Relaxed point defects in SnNb8O21 (P2/c)

Each is one defect in a periodic cell, named by the atoms that it adds and removes. Nearby atoms may have rearranged, and its site needn't be the most stable one. Unless it was free, the lattice is the bulk crystal's, which may come from another functional.

One interstitial Sn atom (Nb64O168Sn9, charge +2), relaxed in r2SCAN:
241
Lattice="-0.3398 0 11.1555 -0.1699 -9.7872 5.5777 27.1644 0 -0.1131" pbc="T T T"
O 14.811 -0.36 0.454
Nb 16.484 -1.177 0.978
O 4.831 -0.281 1.228
O 22.245 -0.276 1.464
Nb 10.594 -1.194 1.74
O 3.586 -2.811 1.782
O 8.713 -2.113 1.856
O 25.766 -2.169 2.104
O 20.906 -2.891 2.262
O 12.292 -0.457 2.276
O 15.941 -2.172 2.43
O 24.523 -4.532 2.656
Nb 4.373 -1.266 2.688
Nb 22.629 -3.629 2.796
O 2.467 -0.363 2.826
O 19.528 -5.157 3.085
O 14.733 -4.47 3.135
O 11.071 -2.677 3.079
O 19.538 -0.259 3.108
O 6.092 -2.001 3.214
O 1.223 -2.726 3.381
Nb 25.329 -6.078 3.572
O 9.736 -5.251 3.57
O 18.284 -2.793 3.609
Nb 25.33 -1.181 3.573
O 9.727 -0.347 3.567
Nb 7.802 -6.162 3.716
Nb 16.359 -3.711 3.744
O 23.404 -2.083 3.7
Nb 7.793 -1.28 3.714
O 4.749 -4.617 4.018
Sn 13.439 -1.255 4.137
O -0.126 -5.35 4.191
O -0.126 -0.451 4.192
O 22.157 -4.611 4.253
Nb 10.543 -3.727 4.524
O 8.623 -7.696 4.64
O 3.505 -6.983 4.57
Nb 19.101 -6.159 4.551
O 3.501 -2.09 4.569
Nb 19.107 -1.28 4.56
Nb 1.584 -6.081 4.7
O 17.17 -5.238 4.695
O 8.613 -2.792 4.659
Nb 1.584 -1.184 4.701
O 17.166 -0.345 4.711
O 25.68 -7.617 4.89
O 25.681 -2.723 4.89
O 20.802 -6.88 5.052
O 12.19 -4.445 5.05
O 20.806 -1.998 5.056
O 15.782 -7.518 5.159
O 7.383 -5.163 5.185
O 15.828 -2.681 5.188
O 7.361 -0.264 5.169
O 24.435 -5.255 5.444
O 24.438 -0.361 5.445
Nb 4.292 -8.529 5.478
Nb 4.282 -3.637 5.476
O 2.382 -9.428 5.614
Sn 12.995 -6.334 5.573
Nb 22.526 -6.155 5.58
O 2.383 -4.534 5.615
Nb 22.53 -1.26 5.58
O 10.957 -2.168 5.838
O 19.459 -9.523 5.891
O 10.881 -7.057 5.876
O 19.451 -4.629 5.887
O 6.015 -7.8 5.999
O 6.003 -2.897 6.009
O 14.606 -0.459 6.019
O 1.139 -7.066 6.167
O 14.679 -5.123 6.21
O 1.138 -2.171 6.168
O 9.662 -9.446 6.364
Nb 25.238 -8.601 6.359
O 18.199 -7.004 6.406
O 9.654 -4.517 6.392
Nb 25.236 -3.711 6.356
O 18.187 -2.116 6.411
Nb 7.709 -8.543 6.491
O 23.316 -7.699 6.487
Nb 16.335 -6.057 6.547
Nb 7.699 -3.62 6.495
O 23.318 -2.805 6.488
Nb 16.31 -1.179 6.529
O 4.664 -5.176 6.805
O 4.661 -0.281 6.806
O 26.946 -9.335 6.867
O 26.945 -4.441 6.866
O 22.074 -5.169 7.041
O 22.074 -0.276 7.04
Sn 13.414 -8.81 7.084
Sn 13.454 -3.576 7.168
Nb 10.424 -1.187 7.294
Nb 19.037 -8.522 7.359
O 3.415 -7.705 7.357
O 8.518 -7.011 7.447
Nb 10.352 -6.03 7.397
Nb 19.04 -3.631 7.355
O 3.414 -2.812 7.36
O 8.531 -2.097 7.441
O 17.1 -9.434 7.491
Nb 1.492 -8.608 7.489
O 17.118 -4.566 7.522
Nb 1.488 -3.708 7.489
O 12.221 -5.418 7.558
O 25.598 -7.063 7.679
O 25.597 -2.169 7.678
O 20.73 -7.786 7.847
O 20.732 -2.892 7.846
O 12.099 -0.365 7.823
O 15.732 -7.145 7.942
O 7.282 -9.537 7.955
O 7.294 -4.638 7.964
O 15.714 -2.268 7.95
O 24.353 -9.425 8.235
O 24.354 -4.532 8.234
Nb 4.185 -6.155 8.262
Nb 4.195 -1.266 8.265
Nb 22.455 -8.521 8.373
O 2.295 -5.257 8.401
Nb 22.454 -3.628 8.371
O 2.297 -0.364 8.403
O 10.894 -2.703 8.622
O 10.906 -7.569 8.676
O 19.395 -5.152 8.682
O 19.366 -0.268 8.678
O 14.539 -9.461 8.849
O 5.905 -6.901 8.801
O 5.918 -2.006 8.791
O 14.506 -4.493 8.932
O 1.054 -7.619 8.956
O 1.052 -2.726 8.958
Nb 25.161 -6.076 9.147
Nb 25.16 -1.183 9.145
O 18.11 -7.675 9.197
O 9.57 -5.244 9.169
O 18.104 -2.776 9.204
O 9.567 -0.343 9.151
Nb 16.212 -8.615 9.318
O 23.238 -6.978 9.276
Nb 7.59 -6.172 9.288
Nb 16.215 -3.683 9.334
O 23.237 -2.083 9.276
Nb 7.611 -1.276 9.279
O 4.575 -9.513 9.596
O 4.574 -4.619 9.594
Sn 13.275 -1.053 9.716
O 21.989 -9.509 9.83
Sn 13.319 -6.084 9.776
O -0.295 -5.347 9.769
O 21.992 -4.613 9.832
O -0.296 -0.454 9.77
Nb 10.346 -8.617 10.099
O 3.328 -6.984 10.149
Nb 18.973 -6.169 10.136
Nb 10.364 -3.689 10.104
O 3.33 -2.09 10.148
O 8.458 -7.679 10.225
O 8.459 -2.783 10.223
Nb 18.958 -1.267 10.152
Nb 1.412 -6.081 10.283
O 17 -5.239 10.258
Nb 1.413 -1.185 10.283
O 17 -0.335 10.284
O 25.512 -7.616 10.47
O 12.059 -4.493 10.501
O 25.514 -2.722 10.468
O 12.025 -9.456 10.587
O 20.657 -6.9 10.626
O 20.646 -2.002 10.631
O 15.65 -7.557 10.736
O 7.181 -5.159 10.749
O 15.675 -2.693 10.804
O 7.198 -0.278 10.751
O 24.272 -5.255 11.024
O 24.268 -0.361 11.023
Nb 4.119 -8.528 11.056
Nb 4.117 -3.636 11.056
O 2.212 -9.427 11.193
Nb 22.377 -6.148 11.162
O 2.212 -4.535 11.192
Nb 22.372 -1.258 11.161
O 19.275 -9.538 11.473
O 10.83 -7.146 11.475
O 19.274 -4.636 11.463
O 10.844 -2.241 11.455
O 5.84 -7.791 11.579
O 5.839 -2.897 11.579
O 0.966 -7.066 11.749
O 0.969 -2.172 11.748
O 14.355 -5.408 11.769
O 9.466 -9.44 11.939
Nb 25.069 -8.604 11.936
O 9.467 -4.56 11.912
Nb 25.075 -3.706 11.938
O 18.033 -7.014 11.974
Nb 16.204 -6.029 12.045
O 18.036 -2.095 11.984
Nb 7.535 -8.529 12.074
O 23.15 -7.699 12.068
Nb 7.532 -3.633 12.07
O 23.15 -2.806 12.066
Sn 13.137 -8.799 12.349
Sn 13.171 -3.616 12.333
O 26.777 -9.335 12.447
O 4.492 -5.173 12.384
O 21.902 -5.172 12.621
O -0.385 -4.441 12.559
Nb 18.861 -8.535 12.938
O 3.248 -7.705 12.938
Nb 10.239 -6.067 12.879
Nb 18.873 -3.616 12.93
O 8.369 -7.005 13.014
O 16.919 -4.521 13.029
O 16.9 -9.448 13.071
Nb 1.324 -8.606 13.067
Nb 1.327 -3.713 13.071
O 11.916 -5.168 13.224
O 25.425 -7.064 13.26
O 20.553 -7.796 13.422
O 7.109 -9.523 13.543
O 15.659 -7.06 13.548
O 7.117 -4.633 13.538
O 24.182 -9.425 13.813
Nb 4.036 -6.162 13.844
Nb 22.281 -8.522 13.949
Sn 13.529 -6.384 14.004
O 2.131 -5.257 13.982
O 10.786 -7.531 14.261
O 14.374 -9.372 14.371
O 5.76 -6.884 14.371
O 0.886 -7.621 14.535
O 17.938 -7.69 14.779
Nb 16.04 -8.619 14.928
O 23.061 -6.977 14.855
O 4.407 -9.514 15.173
O 21.816 -9.508 15.407
Nb 10.18 -8.62 15.656
O 11.851 -9.363 16.223

One interstitial Sn atom (Nb64O168Sn9, charge +3, atomic moments summing to 0.9 μB), loosely relaxed in r2SCAN:
241
Lattice="-0.3398 0 11.1555 -0.1699 -9.7872 5.5777 27.1644 0 -0.1131" pbc="T T T"
O 14.81 -0.366 0.447
Nb 16.489 -1.184 0.991
O 4.837 -0.281 1.229
O 22.24 -0.278 1.462
Nb 10.6 -1.186 1.738
O 3.589 -2.81 1.784
O 8.727 -2.11 1.856
O 25.763 -2.171 2.104
O 20.902 -2.894 2.262
O 12.295 -0.407 2.271
O 15.919 -2.181 2.432
O 24.519 -4.534 2.656
Nb 4.371 -1.264 2.687
Nb 22.632 -3.633 2.797
O 2.471 -0.362 2.825
O 19.519 -5.157 3.089
O 11.101 -2.676 3.073
O 19.525 -0.261 3.109
O 14.729 -4.514 3.153
O 6.099 -1.998 3.216
O 1.227 -2.725 3.38
Nb 25.328 -6.08 3.574
O 9.746 -5.243 3.566
O 18.268 -2.796 3.616
Nb 25.329 -1.184 3.574
O 9.751 -0.349 3.572
Nb 7.803 -6.163 3.706
O 23.402 -2.085 3.699
Nb 7.796 -1.283 3.706
Nb 16.349 -3.713 3.757
O 4.752 -4.616 4.019
Sn 13.443 -1.2 4.141
O -0.127 -5.351 4.191
O -0.127 -0.453 4.192
O 22.153 -4.613 4.252
Nb 10.555 -3.725 4.512
O 8.642 -7.691 4.644
O 3.507 -6.982 4.571
Nb 19.103 -6.16 4.56
O 3.503 -2.089 4.571
Nb 19.106 -1.282 4.568
Nb 1.583 -6.082 4.698
O 17.158 -5.233 4.699
O 8.63 -2.795 4.655
Nb 1.583 -1.183 4.699
O 17.145 -0.345 4.703
O 25.677 -7.619 4.891
O 25.678 -2.724 4.89
O 20.797 -6.882 5.049
O 12.186 -4.501 5.046
O 20.8 -1.998 5.053
O 15.78 -7.529 5.164
O 7.392 -5.161 5.18
O 15.8 -2.675 5.192
O 7.376 -0.264 5.165
O 24.431 -5.256 5.444
O 24.433 -0.363 5.446
Nb 4.288 -8.529 5.476
Nb 4.278 -3.637 5.474
O 2.387 -9.427 5.614
Sn 12.995 -6.353 5.586
Nb 22.529 -6.155 5.581
O 2.386 -4.534 5.614
Nb 22.532 -1.26 5.581
O 10.982 -2.176 5.833
O 19.449 -9.524 5.891
O 10.942 -7.06 5.863
O 19.436 -4.631 5.89
O 6.019 -7.799 6.004
O 6.007 -2.897 6.01
O 14.606 -0.404 6.022
O 1.142 -7.066 6.167
O 14.646 -5.167 6.192
O 1.141 -2.171 6.167
O 9.674 -9.447 6.36
Nb 25.238 -8.602 6.361
O 18.189 -7.007 6.407
O 9.668 -4.523 6.384
Nb 25.235 -3.712 6.358
O 18.173 -2.111 6.412
Nb 7.707 -8.545 6.48
O 23.313 -7.701 6.487
Nb 7.697 -3.62 6.481
O 23.315 -2.806 6.486
Nb 16.304 -1.172 6.532
Nb 16.34 -6.063 6.553
O 4.668 -5.176 6.807
O 4.665 -0.281 6.807
O 26.946 -9.335 6.867
O 26.945 -4.441 6.867
Sn 13.422 -8.822 7.029
O 22.069 -5.172 7.04
O 22.068 -0.278 7.038
Sn 13.449 -3.583 7.148
Nb 10.422 -1.191 7.281
Nb 19.036 -8.526 7.366
O 3.418 -7.704 7.359
O 8.542 -7.011 7.435
Nb 10.351 -6.026 7.391
Nb 19.036 -3.626 7.36
O 3.416 -2.811 7.361
O 8.541 -2.099 7.435
O 17.089 -9.439 7.494
Nb 1.492 -8.606 7.488
O 17.095 -4.56 7.517
Nb 1.488 -3.707 7.487
O 12.232 -5.425 7.558
O 25.594 -7.064 7.68
O 25.593 -2.171 7.679
O 20.723 -7.789 7.848
O 20.726 -2.895 7.842
O 12.098 -0.365 7.832
O 15.725 -7.135 7.944
O 7.303 -9.536 7.956
O 7.312 -4.64 7.96
O 15.709 -2.249 7.955
O 24.348 -9.427 8.235
O 24.349 -4.534 8.235
Nb 4.184 -6.154 8.261
Nb 4.192 -1.264 8.262
Nb 22.455 -8.524 8.374
O 2.3 -5.255 8.401
Nb 22.455 -3.631 8.373
O 2.301 -0.363 8.402
O 10.91 -2.702 8.617
O 10.927 -7.569 8.67
O 19.371 -5.152 8.683
O 19.353 -0.267 8.679
O 14.513 -9.41 8.8
O 5.914 -6.898 8.803
O 5.922 -2.005 8.794
O 14.503 -4.481 8.916
O 1.057 -7.618 8.955
O 1.055 -2.725 8.957
Nb 25.159 -6.078 9.149
Nb 25.159 -1.185 9.147
O 9.575 -0.349 9.146
O 18.088 -7.672 9.199
O 9.595 -5.243 9.156
O 18.098 -2.777 9.204
Nb 16.209 -8.605 9.331
O 23.234 -6.98 9.275
Nb 7.594 -6.168 9.279
Nb 16.209 -3.677 9.336
O 23.234 -2.086 9.275
Nb 7.611 -1.279 9.271
O 4.579 -9.512 9.597
O 4.58 -4.617 9.596
Sn 13.277 -1.075 9.715
O 21.984 -9.51 9.829
Sn 13.319 -6.073 9.766
O -0.297 -5.348 9.769
O 21.985 -4.615 9.829
O -0.297 -0.456 9.769
Nb 10.351 -8.609 10.09
Nb 18.965 -6.165 10.145
Nb 10.373 -3.681 10.1
O 3.333 -2.089 10.149
O 8.479 -7.673 10.222
O 3.331 -6.983 10.151
O 8.468 -2.784 10.222
Nb 18.957 -1.27 10.157
Nb 1.412 -6.08 10.28
O 16.976 -5.239 10.272
Nb 1.413 -1.185 10.281
O 16.991 -0.342 10.287
O 25.509 -7.617 10.47
O 12.065 -4.483 10.509
O 25.51 -2.724 10.469
O 12.051 -9.404 10.633
O 20.644 -6.898 10.625
O 20.642 -2.003 10.629
O 15.633 -7.563 10.75
O 7.201 -5.157 10.746
O 7.209 -0.275 10.747
O 15.665 -2.691 10.806
O 24.266 -5.256 11.025
O 24.264 -0.363 11.024
Nb 4.118 -8.528 11.054
Nb 4.115 -3.636 11.054
O 2.216 -9.426 11.192
Nb 22.375 -6.15 11.162
O 2.217 -4.534 11.191
Nb 22.374 -1.258 11.162
O 19.255 -9.537 11.472
O 10.838 -7.138 11.476
O 19.258 -4.637 11.467
O 10.852 -2.229 11.453
O 5.848 -7.792 11.578
O 5.845 -2.898 11.584
O 0.97 -7.065 11.748
O 0.971 -2.172 11.748
O 14.364 -5.394 11.754
O 9.478 -9.443 11.934
Nb 25.068 -8.605 11.937
O 9.489 -4.557 11.916
Nb 25.074 -3.708 11.938
O 18.011 -7.013 11.984
O 18.027 -2.097 11.99
Nb 7.536 -8.532 12.066
O 23.146 -7.701 12.066
Nb 16.197 -6.025 12.056
Nb 7.535 -3.628 12.063
O 23.148 -2.807 12.065
Sn 13.171 -3.623 12.341
O 26.777 -9.335 12.446
Sn 13.133 -8.799 12.409
O 4.497 -5.174 12.385
O 21.898 -5.173 12.618
O -0.385 -4.441 12.559
Nb 18.86 -8.535 12.946
O 3.251 -7.705 12.939
Nb 10.237 -6.071 12.874
Nb 18.873 -3.619 12.943
O 8.382 -7.008 13.015
O 16.906 -4.525 13.039
O 16.886 -9.442 13.072
Nb 1.324 -8.605 13.064
Nb 1.327 -3.712 13.068
O 11.957 -5.215 13.235
O 25.421 -7.066 13.26
O 20.548 -7.796 13.418
O 7.118 -9.526 13.539
O 7.131 -4.634 13.533
O 15.586 -7.052 13.569
O 24.176 -9.428 13.812
Nb 4.034 -6.16 13.842
Nb 22.283 -8.525 13.95
Sn 13.523 -6.398 14.034
O 2.135 -5.256 13.981
O 10.789 -7.538 14.262
O 14.36 -9.368 14.371
O 5.766 -6.883 14.373
O 0.888 -7.62 14.534
O 17.92 -7.684 14.775
Nb 16.041 -8.627 14.935
O 23.059 -6.979 14.853
O 4.411 -9.512 15.174
O 21.812 -9.509 15.406
Nb 10.179 -8.629 15.651
O 11.866 -9.365 16.225

O in place of one Nb atom (Nb63O169Sn8, charge +1), loosely relaxed in r2SCAN:
240
Lattice="-0.3398 0 11.1555 -0.1699 -9.7872 5.5777 27.1644 0 -0.1131" pbc="T T T"
O 14.779 -0.331 0.445
Nb 16.452 -1.23 0.924
O 4.832 -0.25 1.238
O 22.21 -0.286 1.437
O 3.58 -2.785 1.786
O 8.707 -2.062 1.834
Nb 10.535 -1.296 1.804
O 25.733 -2.174 2.095
O 20.855 -2.93 2.224
O 15.916 -2.213 2.383
O 12.18 -0.299 2.401
O 24.49 -4.538 2.643
Nb 4.382 -1.247 2.703
Nb 22.601 -3.634 2.773
O 2.47 -0.338 2.822
O 19.477 -5.198 3.04
O 14.723 -4.566 3.111
O 19.461 -0.276 3.068
O 11.06 -2.591 3.164
O 6.093 -1.957 3.237
O 1.222 -2.71 3.372
Nb 25.323 -6.074 3.575
O 9.71 -5.206 3.578
O 18.244 -2.834 3.563
Nb 25.323 -1.181 3.569
O 9.755 -0.122 3.556
Nb 7.794 -6.14 3.73
Nb 16.324 -3.764 3.715
O 23.37 -2.091 3.677
Nb 7.799 -1.191 3.699
Sn 13.423 -6.114 4.03
O 4.744 -4.603 4.03
O 27.027 -5.354 4.067
O 27.028 -0.463 4.065
O 22.123 -4.62 4.226
Sn 13.339 -1.194 4.153
Nb 19.063 -6.202 4.517
Nb 19.06 -1.312 4.522
O 3.505 -6.964 4.578
O 17.156 -5.274 4.64
Nb 10.512 -3.793 4.643
O 8.675 -2.654 4.594
O 3.509 -2.063 4.576
O 17.075 -0.37 4.623
O 8.784 -7.589 4.726
Nb 1.61 -6.04 4.711
Nb 1.604 -1.166 4.702
O 25.648 -7.616 4.887
O 25.647 -2.723 4.886
O 20.774 -6.895 5.027
O 12.235 -4.589 4.998
O 20.768 -1.994 5.011
O 15.799 -7.61 5.131
O 7.355 -5.141 5.179
O 15.776 -2.718 5.151
O 7.368 -0.17 5.151
O 24.41 -5.257 5.43
O 24.407 -0.364 5.431
Nb 4.345 -8.493 5.504
Nb 4.377 -3.586 5.51
O 2.384 -9.407 5.609
Nb 22.502 -6.166 5.557
O 2.383 -4.511 5.616
Nb 22.504 -1.266 5.556
O 19.411 -9.552 5.842
O 19.411 -4.659 5.847
O 14.665 -5.265 5.889
O 11.157 -2.288 5.909
O 6.068 -7.779 5.967
O 6.074 -2.877 5.958
O 14.589 -0.397 5.979
O 1.143 -7.041 6.163
O 9.608 -4.383 6.247
O 1.141 -2.147 6.162
O 12.257 -7.217 6.331
O 18.144 -2.142 6.347
O 9.764 -9.335 6.378
Nb 25.23 -8.613 6.361
O 18.15 -7.032 6.356
Nb 25.224 -3.717 6.359
Nb 7.812 -8.453 6.519
O 23.285 -7.705 6.47
Nb 16.233 -6.127 6.486
Nb 7.839 -3.621 6.515
O 23.279 -2.81 6.47
Nb 16.229 -1.212 6.488
Sn 13.372 -3.775 6.707
O 4.68 -5.131 6.824
O 4.669 -0.244 6.814
O 26.948 -9.306 6.859
O 26.938 -4.416 6.86
Sn 13.268 -8.935 6.972
O 22.045 -5.179 7.015
O 22.036 -0.286 7.012
O 11.486 -6.373 7.186
Nb 10.534 -1.148 7.215
Nb 18.983 -8.55 7.303
Nb 18.965 -3.664 7.305
O 17.035 -9.467 7.424
O 3.443 -7.675 7.364
O 3.429 -2.78 7.35
O 8.623 -2.02 7.428
Nb 1.517 -8.579 7.477
O 8.478 -7.022 7.534
O 17.042 -4.609 7.463
Nb 1.509 -3.701 7.481
O 25.561 -7.064 7.675
O 25.562 -2.168 7.671
O 20.671 -7.821 7.825
O 12.38 -5.44 7.794
O 20.664 -2.935 7.816
O 7.284 -9.547 7.887
O 15.521 -7.175 7.856
O 15.696 -2.279 7.927
O 7.34 -4.539 8.009
O 12.117 -0.343 7.963
O 24.325 -9.431 8.219
O 24.319 -4.535 8.219
Nb 22.417 -8.527 8.344
Nb 4.268 -6.14 8.294
Nb 22.406 -3.628 8.344
Nb 4.185 -1.222 8.271
O 2.303 -5.23 8.404
O 2.292 -0.333 8.395
O 19.321 -5.196 8.638
O 10.921 -2.642 8.624
O 19.326 -0.302 8.621
O 14.375 -9.336 8.694
O 5.978 -6.802 8.824
O 14.489 -4.645 8.843
O 5.915 -1.968 8.791
O 1.066 -7.597 8.944
O 1.067 -2.7 8.939
O 17.974 -7.676 9.115
Nb 25.134 -6.071 9.146
Nb 25.139 -1.181 9.145
O 9.65 -0.295 9.11
Nb 7.797 -6.149 9.21
O 18.061 -2.829 9.17
Nb 7.609 -1.235 9.221
Nb 16.144 -8.638 9.252
O 23.193 -6.983 9.256
O 9.594 -5.189 9.274
Nb 16.147 -3.748 9.27
O 23.197 -2.091 9.254
O 12.085 -7.544 9.397
O 4.576 -9.472 9.6
O 26.846 -5.348 9.643
O 4.57 -4.576 9.606
O 26.844 -0.454 9.644
Sn 13.127 -5.876 9.736
Sn 13.229 -1.183 9.696
O 21.955 -9.513 9.803
O 21.948 -4.627 9.799
Nb 10.299 -3.652 10.048
O 3.343 -6.948 10.147
Nb 18.875 -6.182 10.099
Nb 18.907 -1.308 10.091
Nb 10.543 -8.548 10.167
O 16.935 -5.263 10.234
O 8.48 -2.735 10.229
O 3.325 -2.057 10.153
O 16.973 -0.393 10.231
O 8.596 -7.618 10.267
Nb 1.418 -6.045 10.259
Nb 1.413 -1.153 10.281
O 25.476 -7.614 10.462
O 25.477 -2.726 10.458
O 15.566 -7.595 10.649
O 20.569 -6.901 10.613
O 11.991 -4.505 10.626
O 20.608 -2.008 10.602
O 15.622 -2.725 10.736
O 7.296 -0.206 10.671
O 7.243 -5.147 10.765
O 11.871 -9.697 10.901
O 24.23 -5.259 11.01
O 24.241 -0.364 11.011
Nb 4.139 -8.487 11.066
Nb 22.313 -6.167 11.129
Nb 4.123 -3.595 11.071
Nb 22.335 -1.268 11.134
O 2.22 -9.401 11.185
O 2.208 -4.509 11.188
O 19.202 -9.548 11.409
O 19.211 -4.666 11.42
O 14.246 -5.524 11.463
O 10.862 -2.163 11.475
O 5.861 -7.752 11.585
O 10.838 -7.142 11.609
O 5.843 -2.864 11.589
O 0.972 -7.039 11.725
O 0.959 -2.152 11.736
O 9.514 -9.404 11.898
Nb 25.049 -8.606 11.933
O 17.904 -7.052 11.924
Nb 25.047 -3.72 11.929
Nb 7.585 -8.458 12.039
O 23.106 -7.703 12.043
O 9.513 -4.505 11.997
Nb 7.517 -3.703 12.027
O 23.116 -2.811 12.045
O 17.99 -2.13 11.953
Nb 16.066 -6.11 12.061
O 26.765 -9.305 12.43
O 4.492 -5.142 12.396
O 26.762 -4.423 12.435
Sn 13.162 -3.776 12.465
Sn 13.203 -8.678 12.562
O 21.867 -5.181 12.588
Nb 18.806 -8.558 12.89
O 3.248 -7.673 12.94
Nb 18.826 -3.66 12.902
O 16.879 -9.495 13.019
Nb 10.263 -6.009 12.967
O 16.833 -4.585 12.974
Nb 1.323 -8.565 13.056
O 8.401 -6.986 13.068
Nb 1.32 -3.693 13.062
O 25.389 -7.065 13.252
O 20.499 -7.824 13.382
O 11.945 -5.219 13.427
O 7.171 -9.488 13.504
O 15.56 -7.175 13.477
O 7.121 -4.614 13.566
O 24.145 -9.43 13.796
Nb 22.247 -8.52 13.926
Nb 4.044 -6.127 13.863
O 2.123 -5.236 13.974
O 14.359 -9.469 14.352
O 5.765 -6.881 14.373
O 0.881 -7.596 14.523
O 10.791 -7.422 14.479
O 17.907 -7.723 14.725
O 23.027 -6.983 14.833
Nb 16.005 -8.668 14.865
O 4.41 -9.49 15.184
O 21.784 -9.514 15.379
Nb 10.176 -8.7 15.704
O 11.935 -9.395 16.299
